Relaxed surfaces of Rb2Si4O9 (P-1)

Miller indices refer to the conventional cell with roughly a = 5.0 Å, b = 8.7 Å, c = 12.4 Å, alpha = 69.9°, beta = 89.4°, gamma = 89.0°. A slab's termination, or an adsorbate's site, needn't be the most stable one. Unless it was free, the lattice is the bulk crystal's, which may come from another functional.

A (011) slab (36 O, 8 Rb and 16 Si atoms), relaxed in r2SCAN:
60
Lattice="4.9798 0 0 0.0046 12.465 0 0 0 33.4389" pbc="T T F"
Rb 4.051 7.071 8.466
O 1.499 6.185 9.267
O 1.306 0.569 9.42
Rb 3.947 1.943 9.65
Si 1.689 6.358 10.817
Si 1.654 12.431 10.817
O 3.165 11.773 10.874
O 3.223 6.879 11.132
O 0.723 7.498 11.501
O 0.676 11.296 11.478
O 1.487 4.974 11.692
O 3.876 9.365 11.678
O 1.733 1.218 11.912
Si 4.133 10.949 11.871
Si 4.206 7.824 12.005
Si 1.301 4.72 13.285
Si 1.42 1.595 13.442
O 3.852 11.312 13.426
O 1.661 3.183 13.641
O 4.042 7.545 13.59
O 4.743 4.991 13.714
O 4.86 1.269 13.811
O 2.266 5.677 14.153
Si 3.816 6.147 14.447
Si 3.894 0.106 14.481
O 2.397 0.812 14.466
O 4.269 12.165 15.943
O 4.077 6.317 15.977
Rb 4.176 9.286 16.088
Rb 3.997 3.174 16.157
Rb 1.722 12.343 17.281
Rb 1.544 6.23 17.351
O 1.45 3.351 17.496
O 1.642 9.2 17.462
O 3.318 2.24 18.973
Si 1.821 2.945 18.958
Si 1.903 9.369 18.992
O 3.454 9.84 19.286
O 0.855 1.783 19.628
O 0.976 10.526 19.725
O 1.677 7.972 19.849
O 4.058 12.333 19.798
Si 4.295 1.457 19.997
O 1.867 4.205 20.013
Si 4.418 10.797 20.154
Si 1.513 7.693 21.434
O 3.982 1.834 21.527
Si 1.586 4.568 21.568
O 4.232 10.543 21.747
O 1.843 6.151 21.761
O 0.016 8.019 21.938
O 0.063 4.221 21.961
O 2.496 8.638 22.307
Si 4.065 3.086 22.622
O 2.554 3.744 22.565
Si 4.03 9.158 22.622
Rb 1.768 1.108 23.789
O 4.408 2.483 24.019
O 4.22 9.332 24.172
Rb 1.668 8.446 24.973

A (011) slab (36 O, 8 Rb and 16 Si atoms), relaxed in r2SCAN:
60
Lattice="4.9798 0 0 0.0046 12.465 0 0 0 31.0384" pbc="T T F"
O 1.314 0.366 8.14
O 1.365 5.95 8.127
Rb 0.828 3.131 8.213
Rb 1.749 9.295 8.249
Si 1.679 6.244 9.615
Si 1.666 12.431 9.594
O 3.144 11.712 9.761
O 3.182 6.877 9.865
O 0.735 7.423 10.323
O 0.701 11.253 10.276
O 3.924 9.319 10.414
O 1.641 1.259 10.634
O 1.556 4.899 10.58
Si 4.165 10.908 10.705
Si 4.194 7.746 10.758
Si 1.375 1.541 12.199
Si 1.329 4.66 12.164
O 3.99 7.495 12.346
O 3.935 11.196 12.281
O 1.643 3.108 12.51
O 4.817 1.216 12.58
O 4.769 4.965 12.56
O 2.294 5.591 13.056
O 2.345 0.669 13.152
Si 3.873 0.052 13.269
Si 3.836 6.131 13.27
O 4.129 6.365 14.785
O 4.213 12.199 14.761
Rb 4.143 9.283 14.882
Rb 4.036 3.135 14.954
Rb 1.684 12.382 16.084
Rb 1.576 6.234 16.157
O 1.506 3.318 16.277
O 1.591 9.151 16.254
Si 1.842 2.999 17.769
Si 1.883 9.386 17.768
O 3.37 2.383 17.887
O 3.425 9.926 17.982
O 0.898 1.835 18.458
O 0.95 10.552 18.479
O 4.076 12.408 18.528
O 1.729 8.022 18.693
Si 4.34 1.51 18.839
O 1.784 4.32 18.757
Si 4.391 10.856 18.874
Si 1.554 4.609 20.333
Si 1.525 7.77 20.28
O 4.074 1.792 20.405
O 4.164 10.618 20.458
O 1.796 6.197 20.624
O 0.004 8.094 20.715
O 0.038 4.264 20.762
O 2.537 8.639 21.174
O 2.575 3.804 21.277
Si 4.054 3.086 21.444
Si 4.041 9.273 21.423
Rb 3.971 6.222 22.789
Rb 4.891 12.385 22.825
O 4.4 2.685 22.899
O 4.354 9.567 22.911
